Relaxed structures from a DFT study of the reaction C2H2(g) → C2H2* (addition to dangling bonds; one C atom bonds to each site) at the two atoms of one dimer (bare Ge and bare Ge) on clean Ge(001)-2×1

They can include metastable forms and reference structures, such as a clean host or a free molecule. Learned potentials proposed many of the starting structures, and made any amorphous part.

A slab (C2Ge112H34), relaxed in r2SCAN+rVV10 with the first 64 atoms held:
148
Lattice="16.001 0 0 0 16.001 0 0 0 25" pbc="T T F"
H 2 0.829 6
H 6 0.829 6
H 10.001 0.829 6
H 14.001 0.829 6
H 2 3.171 6
H 6 3.171 6
H 10.001 3.171 6
H 14.001 3.171 6
H 2 4.829 6
H 6 4.829 6
H 10.001 4.829 6
H 14.001 4.829 6
H 2 7.171 6
H 6 7.171 6
H 10.001 7.171 6
H 14.001 7.171 6
H 2 8.83 6
H 6 8.83 6
H 10.001 8.83 6
H 14.001 8.83 6
H 2 11.172 6
H 6 11.172 6
H 10.001 11.172 6
H 14.001 11.172 6
H 2 12.83 6
H 6 12.83 6
H 10.001 12.83 6
H 14.001 12.83 6
H 2 15.172 6
H 6 15.172 6
H 10.001 15.172 6
H 14.001 15.172 6
Ge 2 2 7
Ge 6 2 7
Ge 10.001 2 7
Ge 14.001 2 7
Ge 2 6 7
Ge 6 6 7
Ge 10.001 6 7
Ge 14.001 6 7
Ge 2 10.001 7
Ge 6 10.001 7
Ge 10.001 10.001 7
Ge 14.001 10.001 7
Ge 2 14.001 7
Ge 6 14.001 7
Ge 10.001 14.001 7
Ge 14.001 14.001 7
Ge 0 2 8.414
Ge 4 2 8.414
Ge 8.001 2 8.414
Ge 12.001 2 8.414
Ge 0 6 8.414
Ge 4 6 8.414
Ge 8.001 6 8.414
Ge 12.001 6 8.414
Ge 0 10.001 8.414
Ge 4 10.001 8.414
Ge 8.001 10.001 8.414
Ge 12.001 10.001 8.414
Ge 0 14.001 8.414
Ge 4 14.001 8.414
Ge 8.001 14.001 8.414
Ge 12.001 14.001 8.414
Ge 4.064 0 9.824
Ge 7.988 0 9.824
Ge 12.063 0 9.824
Ge 15.986 0 9.825
Ge 4.012 3.999 9.824
Ge 7.941 4.001 9.825
Ge 12.015 3.997 9.822
Ge 15.935 4.001 9.825
Ge 4.063 8.001 9.823
Ge 7.988 8.001 9.823
Ge 12.062 8 9.822
Ge 15.985 8.001 9.825
Ge 4.015 12 9.825
Ge 7.943 12.001 9.825
Ge 12.017 12.003 9.821
Ge 15.936 12.001 9.824
Ge 2.032 0.001 11.143
Ge 10.032 -0.001 11.147
Ge 1.965 4.001 11.144
Ge 9.976 3.999 11.145
Ge 2.031 8.001 11.142
Ge 10.032 7.997 11.142
Ge 1.967 12.001 11.143
Ge 9.979 11.999 11.144
Ge 6.032 0 11.33
Ge 14.028 0.001 11.331
Ge 5.969 3.999 11.326
Ge 13.967 4.004 11.332
Ge 6.03 7.999 11.326
Ge 14.027 8.001 11.329
Ge 5.973 12 11.329
Ge 13.969 12.001 11.33
Ge 1.997 2 12.535
Ge 9.999 1.999 12.535
Ge 1.995 6.002 12.533
Ge 9.989 5.995 12.524
Ge 1.995 10 12.533
Ge 10.001 10.002 12.522
Ge 1.997 14.002 12.531
Ge 10 14 12.533
Ge 5.998 2.001 12.79
Ge 13.995 2.002 12.79
Ge 5.995 5.998 12.785
Ge 13.983 6.005 12.795
Ge 6.002 9.998 12.788
Ge 13.987 10 12.79
Ge 5.999 14 12.791
Ge 13.994 14.002 12.793
Ge 3.912 1.872 14.128
Ge 11.909 1.875 14.133
Ge 0.081 2.13 14.127
Ge 8.084 2.125 14.13
Ge 0.078 5.871 14.125
Ge 8.097 5.869 14.085
Ge 3.911 6.129 14.125
Ge 11.892 6.152 14.131
Ge 3.912 9.873 14.124
Ge 11.897 9.863 14.13
Ge 0.078 10.13 14.126
Ge 8.115 10.133 14.086
Ge 0.084 13.873 14.126
Ge 8.086 13.869 14.127
Ge 3.911 14.133 14.126
Ge 11.907 14.134 14.134
Ge 0.983 0.001 14.914
Ge 3.01 4.001 14.914
Ge 11.005 4.011 14.897
Ge 0.977 8.001 14.917
Ge 3.011 12.003 14.91
Ge 11.005 12 14.906
Ge 8.986 15.998 14.923
Ge 8.891 7.987 15.065
Ge 3.374 0.002 15.74
Ge 11.377 0.005 15.746
Ge 0.619 4.001 15.739
Ge 8.62 4.013 15.71
Ge 3.371 8 15.734
Ge 0.621 12.001 15.737
Ge 8.619 11.989 15.723
Ge 11.379 8.012 15.778
H 6.748 9.294 16.899
C 7.409 8.477 17.079
C 8.142 7.548 17.347
H 8.699 6.713 17.71

A slab (C2Ge112H34), relaxed in r2SCAN+rVV10 with the first 64 atoms held:
148
Lattice="16.001 0 0 0 16.001 0 0 0 25" pbc="T T F"
H 2 0.829 6
H 6 0.829 6
H 10.001 0.829 6
H 14.001 0.829 6
H 2 3.171 6
H 6 3.171 6
H 10.001 3.171 6
H 14.001 3.171 6
H 2 4.829 6
H 6 4.829 6
H 10.001 4.829 6
H 14.001 4.829 6
H 2 7.171 6
H 6 7.171 6
H 10.001 7.171 6
H 14.001 7.171 6
H 2 8.83 6
H 6 8.83 6
H 10.001 8.83 6
H 14.001 8.83 6
H 2 11.172 6
H 6 11.172 6
H 10.001 11.172 6
H 14.001 11.172 6
H 2 12.83 6
H 6 12.83 6
H 10.001 12.83 6
H 14.001 12.83 6
H 2 15.172 6
H 6 15.172 6
H 10.001 15.172 6
H 14.001 15.172 6
Ge 2 2 7
Ge 6 2 7
Ge 10.001 2 7
Ge 14.001 2 7
Ge 2 6 7
Ge 6 6 7
Ge 10.001 6 7
Ge 14.001 6 7
Ge 2 10.001 7
Ge 6 10.001 7
Ge 10.001 10.001 7
Ge 14.001 10.001 7
Ge 2 14.001 7
Ge 6 14.001 7
Ge 10.001 14.001 7
Ge 14.001 14.001 7
Ge 0 2 8.414
Ge 4 2 8.414
Ge 8.001 2 8.414
Ge 12.001 2 8.414
Ge 0 6 8.414
Ge 4 6 8.414
Ge 8.001 6 8.414
Ge 12.001 6 8.414
Ge 0 10.001 8.414
Ge 4 10.001 8.414
Ge 8.001 10.001 8.414
Ge 12.001 10.001 8.414
Ge 0 14.001 8.414
Ge 4 14.001 8.414
Ge 8.001 14.001 8.414
Ge 12.001 14.001 8.414
Ge 4.063 0 9.823
Ge 7.987 0 9.824
Ge 12.063 0 9.823
Ge 15.986 0 9.825
Ge 4.013 4 9.825
Ge 7.941 4.001 9.825
Ge 12.015 3.998 9.822
Ge 15.936 4.001 9.824
Ge 4.063 8 9.822
Ge 7.989 8.001 9.823
Ge 12.063 8 9.822
Ge 15.986 8.001 9.825
Ge 4.013 12 9.825
Ge 7.941 12 9.825
Ge 12.015 12.003 9.822
Ge 15.936 12.001 9.824
Ge 2.032 0 11.143
Ge 10.032 0 11.144
Ge 1.966 4 11.144
Ge 9.975 4.002 11.145
Ge 2.033 8.001 11.143
Ge 10.034 8.001 11.142
Ge 1.966 11.999 11.144
Ge 9.976 11.997 11.145
Ge 6.03 0 11.329
Ge 14.029 0 11.331
Ge 5.971 4.002 11.329
Ge 13.968 4.002 11.33
Ge 6.029 8.001 11.325
Ge 14.028 8.001 11.329
Ge 5.971 11.999 11.329
Ge 13.968 11.999 11.33
Ge 1.997 2 12.534
Ge 10 2 12.534
Ge 1.996 6.001 12.533
Ge 9.998 6 12.526
Ge 1.996 9.999 12.536
Ge 9.996 10.002 12.528
Ge 1.997 14.001 12.531
Ge 10 14.001 12.531
Ge 5.994 2.001 12.788
Ge 13.996 2.001 12.79
Ge 5.996 6.003 12.79
Ge 13.988 6.002 12.792
Ge 5.997 9.998 12.788
Ge 13.987 10 12.791
Ge 5.995 14 12.789
Ge 13.995 14 12.791
Ge 3.91 1.872 14.128
Ge 11.909 1.871 14.132
Ge 0.082 2.129 14.127
Ge 8.082 2.122 14.123
Ge 0.079 5.871 14.125
Ge 8.105 5.876 14.087
Ge 3.911 6.133 14.129
Ge 11.901 6.15 14.131
Ge 3.912 9.87 14.129
Ge 11.901 9.853 14.131
Ge 0.077 10.128 14.125
Ge 8.103 10.124 14.088
Ge 0.083 13.871 14.126
Ge 8.083 13.877 14.122
Ge 3.909 14.131 14.127
Ge 11.907 14.131 14.131
Ge 0.982 0 14.913
Ge 8.987 -0.001 14.925
Ge 3.01 4.003 14.912
Ge 11.013 4.009 14.899
Ge 0.978 8 14.916
Ge 3.01 12 14.911
Ge 11.011 11.994 14.899
Ge 8.921 8 15.073
Ge 3.373 0.001 15.741
Ge 11.379 0.001 15.746
Ge 0.62 4.002 15.738
Ge 8.625 4.006 15.697
Ge 3.371 8.002 15.743
Ge 0.62 11.999 15.737
Ge 8.624 11.994 15.699
Ge 11.391 8.001 15.782
H 7.774 6.32 17.341
C 7.793 7.388 17.281
C 7.796 8.599 17.284
H 7.779 9.667 17.353
